Relaxed crystal structures

ZrSi2N4 (P63/mmc), no spin, relaxed in r2SCAN:
{"group": "P6_3/mmc", "cell": {"a": 3.02, "c": 19.925}, "sites": [["Zr", "2b", 0, 0, 0.25], ["N", "4f", "1/3", "2/3", 0.3142], ["Si", "4f", "1/3", "2/3", 0.4015], ["N", "4f", "2/3", "1/3", 0.4249]]}

ZrSiS4 (C2/m), relaxed in r2SCAN:
{"group": "C2/m", "cell": {"a": 11.391, "b": 7.699, "c": 6.645, "beta": 91.4}, "sites": [["Zr", "4g", 0, 0.2517, 0], ["Si", "4i", 0.3004, 0, 0.1679], ["S", "8j", 0.1306, 0.2735, 0.7017], ["S", "4i", 0.1101, 0, 0.1941], ["S", "4i", 0.1386, 0.5, 0.1359]]}

ZrSiBr2F6 (P-421m), relaxed in r2SCAN:
{"group": "P-42_1m", "cell": {"a": 5.888, "c": 15.139}, "sites": [["Zr", "2a", 0, 0, 0], ["Br", "4d", 0, 0, 0.1663], ["F", "4e", 0.2553, 0.7553, -0.0001], ["Si", "2c", 0, 0.5, 0.4172], ["F", "4e", 0.1529, 0.6529, 0.3575], ["F", "4e", 0.3463, 0.8463, 0.5234]]}

Cd2ZrSiN4 (Pc), relaxed in r2SCAN:
{"group": "Pn", "cell": {"a": 6.856, "b": 5.859, "c": 5.498, "beta": 89.67}, "sites": [["Si", "2a", 0.125, 0.8248, 0], ["Zr", "2a", 0.3727, 0.3261, -0.0016], ["Cd", "2a", 0.6235, 0.8442, -0.0037], ["Cd", "2a", 0.8769, 0.3257, -0.003], ["N", "2a", 0.1076, 0.8068, 0.3167], ["N", "2a", 0.4179, 0.3018, 0.3705], ["N", "2a", 0.6424, 0.8888, 0.4115], ["N", "2a", 0.831, 0.331, 0.4076]]}

MgZnZrSiN4 (Pc), relaxed in r2SCAN:
{"group": "Pn", "cell": {"a": 6.553, "b": 5.709, "c": 5.177, "beta": 89.82}, "sites": [["Si", "2a", 0.125, 0.8293, 0], ["Zr", "2a", 0.3716, 0.3372, -0.0088], ["Mg", "2a", 0.6236, 0.8516, 0.9911], ["Zn", "2a", 0.878, 0.3232, -0.003], ["N", "2a", 0.1256, 0.8151, 0.3369], ["N", "2a", 0.4029, 0.3185, 0.3937], ["N", "2a", 0.6253, 0.8773, 0.3994], ["N", "2a", 0.8459, 0.3121, 0.3907]]}

PbZrSiO5 (C2/c), relaxed in r2SCAN:
{"group": "C2/c", "cell": {"a": 6.94, "b": 9.266, "c": 7.526, "beta": 114.32}, "sites": [["Pb", "4e", 0, 0.1727, 0.25], ["Zr", "4b", 0, 0.5, 0], ["Si", "4e", 0, 0.1833, 0.75], ["O", "4e", 0, 0.5771, 0.75], ["O", "8f", 0.1852, 0.0784, 0.9004], ["O", "8f", 0.4072, 0.2126, 0.3757]]}

SrZrSiO5 (C2/c), no spin, relaxed in r2SCAN:
{"group": "C2/c", "cell": {"a": 6.882, "b": 9.186, "c": 7.451, "beta": 113.41}, "sites": [["Sr", "4e", 0, 0.1652, 0.25], ["Zr", "4b", 0, 0.5, 0], ["Si", "4e", 0, 0.1829, 0.75], ["O", "4e", 0, 0.578, 0.75], ["O", "8f", 0.1792, 0.0736, 0.9018], ["O", "8f", 0.4032, 0.2138, 0.3755]]}

Cu2ZrSiS5 (C2), relaxed in r2SCAN:
{"group": "C2", "cell": {"a": 18.467, "b": 5.353, "c": 7.676, "beta": 101.42}, "sites": [["Zr", "4c", 0.1015, 0.5, 0.2975], ["Si", "4c", 0.1042, 0.4722, 0.7988], ["Cu", "4c", 0.197, -0.0005, 0.0924], ["Cu", "4c", 0.2067, -0.0234, 0.6184], ["S", "4c", 0.9911, 0.2403, 0.2482], ["S", "4c", 0.1001, 0.7256, 0.0148], ["S", "4c", 0.1023, 0.727, 0.5801], ["S", "4c", 0.1966, 0.1988, 0.3545], ["S", "4c", 0.2002, 0.2448, 0.8499]]}

Ag2ZrSiO5 (Pnna), relaxed in r2SCAN:
{"group": "Pnna", "cell": {"a": 12.076, "b": 5.564, "c": 6.87}, "sites": [["Zr", "4d", 0.3682, 0.25, 0.25], ["Si", "4d", 0.9311, 0.25, 0.25], ["Ag", "8e", 0.1477, 0.2429, 0.5429], ["O", "4c", 0.25, 0, 0.2976], ["O", "8e", 0.4937, 0.9888, 0.2885], ["O", "8e", 0.356, 0.3121, 0.5582]]}

Ag2ZrSiO5 (Pnma), no spin, relaxed in r2SCAN:
{"group": "Pnma", "cell": {"a": 5.537, "b": 6.927, "c": 11.984}, "sites": [["Ag", "8d", 0.2354, 0.0448, 0.152], ["Zr", "4c", 0.2418, 0.25, 0.866], ["Si", "4c", 0.2301, 0.25, 0.4346], ["O", "4c", 0.0556, 0.25, 0.7199], ["O", "4c", 0.4204, 0.25, 0.5377], ["O", "4c", 0.4477, 0.25, 0.0213], ["O", "8d", 0.226, 0.5569, 0.8592]]}

Ag2ZrSiO5 (Pnma), relaxed in HSEsol:
{"group": "Pnma", "cell": {"a": 5.491, "b": 6.881, "c": 11.847}, "sites": [["Ag", "8d", 0.2349, 0.0417, 0.1511], ["Zr", "4c", 0.2415, 0.25, 0.8661], ["Si", "4c", 0.2294, 0.25, 0.4339], ["O", "4c", 0.0564, 0.25, 0.7191], ["O", "4c", 0.4192, 0.25, 0.5382], ["O", "4c", 0.4448, 0.25, 0.023], ["O", "8d", 0.2245, 0.5562, 0.8585]]}

CuAlZrSiN4 (Pc), relaxed in r2SCAN:
{"group": "Pn", "cell": {"a": 6.584, "b": 5.399, "c": 5.123, "beta": 89.69}, "sites": [["Si", "2a", 0.125, 0.8239, 0], ["Zr", "2a", 0.3751, 0.3246, 0.9932], ["Cu", "2a", 0.6292, 0.8212, 0.9996], ["Al", "2a", 0.8763, 0.3116, -0.0008], ["N", "2a", 0.1436, 0.8091, 0.338], ["N", "2a", 0.4113, 0.3489, 0.4042], ["N", "2a", 0.606, 0.8704, 0.4033], ["N", "2a", 0.841, 0.3123, 0.3643]]}
